Relaxed structures from a DFT study of these cases:
- dichlorobis(cyclopentadienyl)hafnium adsorbed on a full inhibitor layer of butanethiol (bound by BuSH → C4H9S* + ½ H2; 6.1 per nm²) on bare Cu(111)
- the reaction [C4H9S]* + HfCp2Cl2 → Cl* + [C4H9S]Hf(C5H5)2Cl (HfCp2Cl2 = dichlorobis(cyclopentadienyl)hafnium) at a full inhibitor layer of butanethiol (bound by BuSH → C4H9S* + ½ H2; 6.1 per nm²) on bare Cu(111)
- dichlorobis(cyclopentadienyl)hafnium adsorbed on a full inhibitor layer of butanethiol (bound by BuSH → C4H9S* + ½ H2; 6.1 per nm²), less one molecule per cell, on bare Cu(111)
- the reaction HfCp2Cl2 → Hf(C5H5)2Cl* + Cl* (HfCp2Cl2 = dichlorobis(cyclopentadienyl)hafnium) at a full inhibitor layer of butanethiol (bound by BuSH → C4H9S* + ½ H2; 6.1 per nm²), less one molecule per cell, on bare Cu(111)
- the reaction [C4H9S]* + HfCp2Cl2 → Cl* + [C4H9S]Hf(C5H5)2Cl (HfCp2Cl2 = dichlorobis(cyclopentadienyl)hafnium) at a full inhibitor layer of butanethiol (bound by BuSH → C4H9S* + ½ H2; 6.1 per nm²), less one molecule per cell, on bare Cu(111)

They can include metastable forms and reference structures, such as a clean host or a free molecule. Learned potentials proposed many of the starting structures, and made any amorphous part.

A slab (C42Cl2Cu108H82HfS8), relaxed in r2SCAN+rVV10 with the first 54 atoms held:
243
Lattice="13.0813 0 0 -6.5407 11.3288 0 0 0 32.5" pbc="T T F"
Cu 2.907 0 6
Cu 7.267 0 6
Cu 11.628 0 6
Cu 0.727 1.259 6
Cu 5.087 1.259 6
Cu 9.448 1.259 6
Cu -1.454 2.518 6
Cu 2.907 2.518 6
Cu 7.267 2.518 6
Cu 0.727 3.776 6
Cu 5.087 3.776 6
Cu 9.448 3.776 6
Cu -1.454 5.035 6
Cu 2.907 5.035 6
Cu 7.267 5.035 6
Cu -3.634 6.294 6
Cu 0.727 6.294 6
Cu 5.087 6.294 6
Cu -1.454 7.553 6
Cu 2.907 7.553 6
Cu 7.267 7.553 6
Cu -3.634 8.811 6
Cu 0.727 8.811 6
Cu 5.087 8.811 6
Cu -5.814 10.07 6
Cu -1.453 10.07 6
Cu 2.907 10.07 6
Cu 1.454 0 8.056
Cu 5.814 0 8.056
Cu 10.174 0 8.056
Cu -0.727 1.259 8.056
Cu 3.634 1.259 8.056
Cu 7.994 1.259 8.056
Cu 1.454 2.518 8.056
Cu 5.814 2.518 8.056
Cu 10.174 2.518 8.056
Cu -0.727 3.776 8.056
Cu 3.634 3.776 8.056
Cu 7.994 3.776 8.056
Cu -2.907 5.035 8.056
Cu 1.454 5.035 8.056
Cu 5.814 5.035 8.056
Cu -0.727 6.294 8.056
Cu 3.634 6.294 8.056
Cu 7.994 6.294 8.056
Cu -2.907 7.553 8.056
Cu 1.454 7.553 8.056
Cu 5.814 7.553 8.056
Cu -5.087 8.811 8.056
Cu -0.727 8.811 8.056
Cu 3.634 8.811 8.056
Cu -2.907 10.07 8.056
Cu 1.454 10.07 8.056
Cu 5.814 10.07 8.056
Cu 2.173 1.242 10.141
Cu 6.54 1.243 10.148
Cu -0.013 2.519 10.09
Cu 4.358 2.518 10.118
Cu 8.715 2.497 10.084
Cu 2.175 3.747 10.117
Cu 6.511 3.739 10.136
Cu 10.899 3.77 10.092
Cu -0.03 5.023 10.058
Cu 4.358 5.007 10.082
Cu 8.713 5.016 10.059
Cu -2.181 6.278 10.096
Cu 2.151 6.264 10.059
Cu 6.537 6.297 10.089
Cu -0.019 7.521 10.101
Cu 4.358 7.541 10.07
Cu 8.717 7.541 10.083
Cu 2.15 8.831 10.1
Cu -4.35 10.055 10.106
Cu -0.004 10.066 10.097
Cu 4.366 10.064 10.13
Cu -2.175 11.307 10.102
Cu 2.202 11.312 10.116
Cu 6.548 11.31 10.098
Cu 10.913 1.278 10.174
Cu -2.175 8.77 10.181
Cu 6.527 8.796 10.159
Cu 2.826 7.512 11.992
Cu 0.713 1.299 12.135
Cu 5.093 1.282 12.147
Cu 0.768 3.816 12.122
Cu 9.418 3.795 12.067
Cu 7.297 5.026 12.082
Cu 2.912 5.064 12.112
Cu 0.763 6.243 12.149
Cu 9.425 6.236 12.069
Cu 5.12 6.271 12.074
Cu 0.695 8.751 12.146
Cu -5.806 10.113 12.147
Cu -3.625 11.25 12.142
Cu 0.753 11.248 12.147
Cu 9.476 1.278 12.162
Cu 2.897 2.609 12.182
Cu 7.27 2.581 12.203
Cu -1.468 2.753 12.227
Cu -1.469 7.302 12.248
Cu 7.277 7.459 12.194
Cu -3.627 8.735 12.169
Cu 5.071 8.751 12.21
Cu 2.916 10.042 12.196
Cu -1.447 10.099 12.156
Cu 5.092 11.266 12.157
Cu 5.109 3.825 12.269
S -0.98 4.997 13.15
S 3.552 1.222 13.884
S 7.966 1.244 13.916
S 12.292 1.282 13.891
S -0.805 8.799 13.915
S 7.885 8.84 13.931
Cu 3.719 6.601 14.034
S 3.741 8.804 14.151
S 4.773 4.734 14.43
H 7.169 4.825 14.711
C -0.74 4.854 14.961
H 6.428 6.364 15.138
H 5.35 0.317 15.197
H 1.03 2.162 15.214
H -0.663 3.783 15.154
H 0.215 5.322 15.209
H -3.304 9.687 15.166
H 1.058 9.66 15.18
H 0.941 0.404 15.309
H 9.827 0.568 15.289
C 4.705 1.189 15.328
H 5.316 2.091 15.251
H 9.605 2.321 15.313
H -2.843 5.15 15.258
C 6.334 5.282 15.256
H -3.462 7.933 15.314
H 0.944 7.903 15.311
C 0.348 1.32 15.358
C 9.084 1.363 15.388
C 0.366 8.831 15.352
C -4.011 8.875 15.352
H 5.235 10.225 15.379
H -1.855 6.557 15.599
H 5.629 8.521 15.605
C 4.81 9.241 15.593
C -1.902 5.47 15.722
H 3.304 0.238 16.648
C 3.92 1.145 16.624
C -0.442 1.432 16.648
H -1.089 2.315 16.609
H -0.963 9.909 16.643
H 7.748 0.281 16.663
H 11.963 0.576 16.736
C 8.277 1.242 16.664
H 3.223 1.99 16.652
H 7.498 2.01 16.678
C 6.352 4.87 16.717
H -1.131 8.174 16.747
H 7.51 8.316 16.711
C -4.752 9.037 16.666
C -0.391 8.975 16.658
H -5.217 10.029 16.71
H 6.483 3.784 16.775
H 8.33 5.713 16.842
H 3.43 8.281 16.921
C 4.005 9.214 16.877
H 3.263 10.021 16.853
C -1.909 5.096 17.205
H 5.382 5.086 17.179
H -2.215 4.048 17.306
H 0.194 4.618 17.548
C 7.461 5.575 17.497
H -2.683 5.679 17.71
H 5.628 0.462 17.758
H 1.12 2.371 17.799
H -0.205 6.318 17.769
H 7.117 6.578 17.764
H -3.405 7.828 17.821
H -2.996 9.527 17.808
H 1.234 9.786 17.816
H 1.086 0.626 17.935
H 9.932 0.613 17.886
C 4.817 1.191 17.859
C 9.133 1.36 17.919
C 0.443 1.512 17.888
H 5.31 2.169 17.908
H 9.644 2.329 17.917
C -0.578 5.301 17.914
H 1.137 8.045 17.856
C -3.84 8.834 17.871
C 0.526 8.955 17.878
H 5.572 10.173 18.011
C 4.878 9.333 18.123
H 5.507 8.44 18.208
H 8.405 3.909 18.495
H 3.639 6.412 18.499
C 7.875 4.826 18.754
H 4.027 3.79 18.853
H -0.676 5.135 18.988
C 4.046 0.925 19.144
C 8.326 1.203 19.202
C -0.372 1.631 19.17
H 3.169 1.572 19.206
H -0.965 2.55 19.171
C 3.066 5.771 19.151
C -4.565 9.012 19.198
C -0.247 9.034 19.188
H -0.876 9.927 19.22
H -2.859 11.225 19.175
H 7.862 0.214 19.257
H 12.018 0.792 19.277
H 7.523 1.941 19.259
C 3.271 4.39 19.336
H -0.901 8.167 19.314
H 7.72 8.274 19.317
H -5.023 10.003 19.269
H 7.007 4.558 19.36
H 8.534 5.429 19.384
C 4.067 9.506 19.4
H 3.455 10.409 19.363
H 3.394 8.659 19.552
H 4.657 1.101 20.031
C 2.029 6.184 20.02
H -3.882 8.901 20.044
H 8.953 1.327 20.087
H 0.269 1.645 20.054
H 1.632 7.183 20.108
H 0.424 9.084 20.051
C 2.336 3.935 20.301
H 4.717 9.568 20.274
Cl 5.682 6.745 20.61
H 2.26 2.93 20.682
C 1.564 5.037 20.716
H 0.763 5.016 21.437
Hf 3.87 5.479 21.53
Cl 5.085 3.44 21.889
H 3.93 8.425 22.629
H 1.531 7.239 22.696
C 2.452 6.828 23.078
C 3.711 7.459 23.056
C 2.613 5.548 23.671
C 4.651 6.582 23.657
H 1.835 4.816 23.831
H 5.71 6.762 23.75
C 3.97 5.416 24.05
H 4.415 4.545 24.501
